Relaxed structures: Fd-3m Bi2Sn2O7(110) on Fd-3m Si(110)

1 cell of Bi2Sn2O7(110) on 4 of Si(110), with [1-10] along [1-10]; the film is strained by +2.4% and +2.4% in the plane and −0.1% along its normal. The learned potential PET-MAD placed the film on the substrate, for up to three pairs of terminations. DFT then relaxed up to 6 Å on each side of the interface, with the rest of the substrate held and the rest of the film rigid, and the same atoms of each slab alone.

The interface (20 Bi, 8 H, 70 O, 96 Si and 20 Sn atoms), relaxed in r2SCAN+rVV10:
214
Lattice="7.6806 0 0 0 10.862 0 0 0 57.6" pbc="T T F"
H 0.008 2.223 7.269
H 3.848 2.223 7.269
H 1.932 4.58 7.268
H 5.772 4.58 7.268
H 0.008 7.654 7.269
H 3.848 7.654 7.269
H 1.932 10.011 7.268
H 5.772 10.011 7.268
Si 1.927 0.02 8.484
Si 5.768 0.02 8.484
Si 0.008 1.355 8.485
Si 3.849 1.355 8.485
Si 1.927 5.451 8.484
Si 5.768 5.451 8.484
Si 0.008 6.786 8.485
Si 3.849 6.786 8.485
Si 0.006 2.723 10.384
Si 3.846 2.723 10.384
Si 1.927 4.077 10.383
Si 5.767 4.077 10.383
Si 0.006 8.154 10.384
Si 3.846 8.154 10.384
Si 1.927 9.508 10.383
Si 5.767 9.508 10.383
Si 1.922 0.004 12.298
Si 5.763 0.004 12.298
Si 0.004 1.359 12.297
Si 3.844 1.359 12.297
Si 1.922 5.435 12.298
Si 5.763 5.435 12.298
Si 0.004 6.79 12.297
Si 3.844 6.79 12.297
Si 0 2.716 14.212
Si 3.84 2.716 14.212
Si 1.92 4.073 14.212
Si 5.76 4.073 14.212
Si 0 8.146 14.212
Si 3.84 8.146 14.212
Si 1.92 9.504 14.212
Si 5.76 9.504 14.212
Si 1.92 0 16.132
Si 5.76 0 16.132
Si 0 1.358 16.132
Si 3.84 1.358 16.132
Si 1.92 5.431 16.132
Si 5.76 5.431 16.132
Si 0 6.789 16.132
Si 3.84 6.789 16.132
Si 0 2.716 18.052
Si 3.84 2.716 18.052
Si 1.92 4.073 18.052
Si 5.76 4.073 18.052
Si 0 8.146 18.052
Si 3.84 8.146 18.052
Si 1.92 9.504 18.052
Si 5.76 9.504 18.052
Si 1.92 0 19.972
Si 5.76 0 19.972
Si 0 1.358 19.972
Si 3.84 1.358 19.972
Si 1.92 5.431 19.972
Si 5.76 5.431 19.972
Si 0 6.789 19.972
Si 3.84 6.789 19.972
Si 0 2.716 21.892
Si 3.84 2.716 21.892
Si 1.92 4.073 21.892
Si 5.76 4.073 21.892
Si 0 8.146 21.892
Si 3.84 8.146 21.892
Si 1.92 9.504 21.892
Si 5.76 9.504 21.892
Si 1.92 0 23.812
Si 5.76 0 23.812
Si 0 1.358 23.812
Si 3.84 1.358 23.812
Si 1.92 5.431 23.812
Si 5.76 5.431 23.812
Si 0 6.789 23.812
Si 3.84 6.789 23.812
Si 3.824 2.7 25.718
Si 1.861 4 25.673
Si 5.761 4.05 25.737
Si 3.873 8.245 25.661
Si 7.637 2.634 25.769
Si 0.034 8.171 25.757
Si 1.925 9.556 25.782
Si 5.811 9.559 25.787
Si 3.832 6.778 27.433
Si 1.945 5.467 27.464
Si 3.825 1.338 27.635
Si 5.808 5.514 27.564
Si 0.016 6.854 27.707
Si 0.017 1.378 27.798
Si 1.905 10.798 27.842
Si 5.709 10.778 27.859
Si 4.389 2.903 29.324
Si 2.412 4.306 29.408
Si 0.38 3.12 29.482
Si 3.46 7.647 29.526
Si 6.082 4.426 29.604
Si 5.309 9.078 29.656
Si 1.642 9.181 29.678
Si 7.403 7.902 29.856
O 4.743 1.968 30.695
Sn 2.603 1.097 30.898
O 0.547 2.258 30.915
O 4.84 9.871 31.116
Bi 6.563 0.79 31.218
O 1.652 9.991 31.212
Bi 5.217 4.062 32.429
O 2.714 1.616 32.833
O 6.325 2.105 32.86
O 6.978 5.162 32.935
Sn 1.064 8.92 32.921
O 6.861 9.803 32.929
O 2.876 4.939 32.991
O 3.048 8.18 32.955
Sn 4.939 8.993 32.96
Bi 1.171 3.664 33.22
O 5.317 7.399 34.077
O 0.77 7.41 34.222
O 4.577 10.503 34.23
O 1.546 10.198 34.422
Bi 3.028 6.473 34.467
Sn 2.915 0.854 34.697
Sn 6.851 6.152 34.741
Bi 6.378 0.93 34.81
O 1.514 2.295 35.093
O 0.752 4.864 35.146
O 5.296 4.861 35.134
O 4.525 2.043 35.273
O 2.85 0.01 36.604
Sn 4.883 3.577 36.643
O 6.715 7.084 36.577
Bi 1.288 9.254 36.645
O 6.726 10.412 36.632
O 6.837 2.724 36.692
Sn 1.109 3.542 36.656
O 2.957 7.823 36.701
O 2.996 4.363 36.806
Bi 5.05 8.863 36.908
O 1.402 2.128 38.083
O 4.577 2.131 38.114
O 0.741 4.995 38.055
O 5.355 4.872 38.202
Bi 6.946 1.116 38.327
Bi 2.707 6.11 38.328
Sn 3.016 0.822 38.522
Sn 6.847 6.294 38.496
O 5.372 7.739 38.764
O 1.467 10.303 38.836
O 4.503 10.252 38.798
O 0.779 7.544 38.933
O 6.914 2.23 40.32
Bi 5.1 3.814 40.305
O 3.059 4.929 40.311
Sn 4.943 8.984 40.349
O 2.857 1.673 40.374
O 6.754 5.453 40.368
Sn 1.092 8.99 40.383
O 3.031 8.152 40.486
O 6.857 9.807 40.521
Bi 1.254 3.398 40.642
O 5.243 7.559 41.829
O 4.581 10.426 41.801
O 0.737 7.562 41.86
O 1.515 10.303 41.948
Bi 6.547 0.679 42.074
Bi 3.106 6.547 42.073
Sn 3.007 0.863 42.242
Sn 6.857 6.253 42.267
O 1.532 2.308 42.51
O 0.662 4.821 42.544
O 5.307 4.872 42.582
O 4.619 2.113 42.679
O 2.914 0.022 44.114
Sn 1.102 3.553 44.096
Sn 4.932 3.559 44.13
O 6.697 7.104 44.12
O 3.074 7.661 44.066
Bi 1.26 9.245 44.051
O 6.899 10.36 44.057
O 6.871 2.721 44.232
O 3.016 4.376 44.267
Bi 5.095 8.829 44.388
O 1.396 2.106 45.531
O 4.604 2.189 45.648
O 0.75 5.014 45.559
O 5.356 4.853 45.654
Bi 7.036 1.084 45.812
Sn 3.051 0.885 45.927
Bi 2.691 6.051 46.008
Sn 6.861 6.259 46.075
O 1.419 10.361 46.218
O 5.411 7.737 46.291
O 4.536 10.341 46.31
O 0.745 7.527 46.53
Bi 5.139 3.87 47.652
O 3.133 4.598 47.651
O 2.847 1.614 47.79
O 3.036 8.115 47.756
Sn 4.849 8.98 47.768
Sn 1.227 9.071 47.769
O 6.483 5.513 47.915
O 7.282 1.691 48.094
O 6.865 9.51 48.158
Bi 1.391 3.108 48.425
O 1.649 10.232 49.348
O 4.627 10.044 49.443
Sn 3.182 0.692 49.582
Bi 6.629 0.406 49.695
O 4.902 1.686 49.906
O 1.907 2.129 50.207

The strained slab of Fd-3m Bi2Sn2O7(110) alone (20 Bi, 70 O and 20 Sn atoms), relaxed in r2SCAN+rVV10:
110
Lattice="7.6806 0 0 0 10.862 0 0 0 33.6" pbc="T T F"
O 4.604 1.668 6.867
O 1.631 2.272 7.341
Bi 6.325 0.573 7.47
Sn 2.989 0.836 7.656
O 1.595 10.269 7.86
O 4.562 10.222 8.018
O 6.56 1.757 9.186
Bi 1.422 3.25 9.223
O 6.503 5.53 9.342
O 6.862 9.655 9.277
O 3.035 4.708 9.433
O 2.995 1.674 9.508
Sn 1.176 9.202 9.474
Bi 5.105 3.971 9.556
O 3.024 8.252 9.563
Sn 4.898 9.054 9.611
O 0.742 7.531 10.58
Bi 2.659 6.444 11.041
O 5.322 7.685 10.968
O 4.658 10.54 10.96
O 1.505 10.382 11.052
Bi 6.507 0.922 11.239
Sn 6.832 6.299 11.188
Sn 2.999 0.934 11.38
O 1.559 2.36 11.596
O 5.388 4.803 11.612
O 4.645 2.167 11.742
O 0.773 5.11 11.682
O 2.843 7.656 13.022
Sn 1.136 3.641 13.106
O 6.771 7.147 13.104
O 6.794 10.329 13.139
O 2.918 0.032 13.185
O 6.897 2.802 13.241
Sn 4.94 3.615 13.209
O 3.05 4.431 13.292
Bi 5.147 8.84 13.317
Bi 1.292 9.289 13.253
O 1.455 2.186 14.604
O 4.63 2.19 14.636
O 0.793 5.054 14.577
O 5.408 4.931 14.723
Bi 6.999 1.175 14.849
Bi 2.76 6.168 14.85
Sn 3.069 0.881 15.043
Sn 6.9 6.352 15.018
O 5.425 7.797 15.286
O 4.555 10.31 15.319
O 1.52 10.361 15.357
O 0.831 7.603 15.454
O 6.967 2.288 16.842
Bi 5.153 3.873 16.827
O 3.112 4.987 16.832
O 2.91 1.732 16.895
O 6.807 5.512 16.889
Sn 1.144 9.048 16.905
Sn 4.995 9.042 16.871
O 3.083 8.21 17.008
O 6.909 9.865 17.043
Bi 1.307 3.457 17.164
O 4.634 10.485 18.323
O 0.789 7.621 18.382
O 5.295 7.617 18.35
O 1.568 10.362 18.469
Bi 6.6 0.737 18.596
Bi 3.158 6.605 18.595
Sn 3.059 0.921 18.764
Sn 6.909 6.312 18.789
O 1.584 2.366 19.032
O 0.715 4.879 19.065
O 5.36 4.93 19.103
O 4.672 2.171 19.2
O 2.967 0.081 20.635
Sn 1.155 3.611 20.617
O 6.75 7.163 20.641
O 3.126 7.719 20.588
Bi 1.312 9.304 20.573
O 6.952 10.418 20.578
Sn 4.985 3.617 20.651
O 6.924 2.779 20.754
O 3.069 4.434 20.789
Bi 5.147 8.888 20.91
O 1.449 2.165 22.052
O 0.802 5.073 22.08
O 4.657 2.248 22.169
O 5.408 4.911 22.176
Bi 7.089 1.142 22.334
Sn 3.104 0.943 22.448
Bi 2.743 6.11 22.529
Sn 6.913 6.318 22.597
O 1.471 10.419 22.739
O 5.464 7.796 22.813
O 4.589 10.399 22.832
O 0.797 7.586 23.052
Bi 5.192 3.929 24.174
O 3.185 4.656 24.173
O 2.899 1.673 24.311
O 3.089 8.173 24.277
Sn 4.902 9.038 24.289
Sn 1.279 9.13 24.291
O 6.535 5.571 24.437
O 7.335 1.75 24.616
O 6.918 9.569 24.68
Bi 1.443 3.167 24.946
O 1.702 10.29 25.87
O 4.68 10.102 25.965
Sn 3.235 0.75 26.103
Bi 6.682 0.464 26.217
O 4.954 1.745 26.428
O 1.96 2.187 26.729
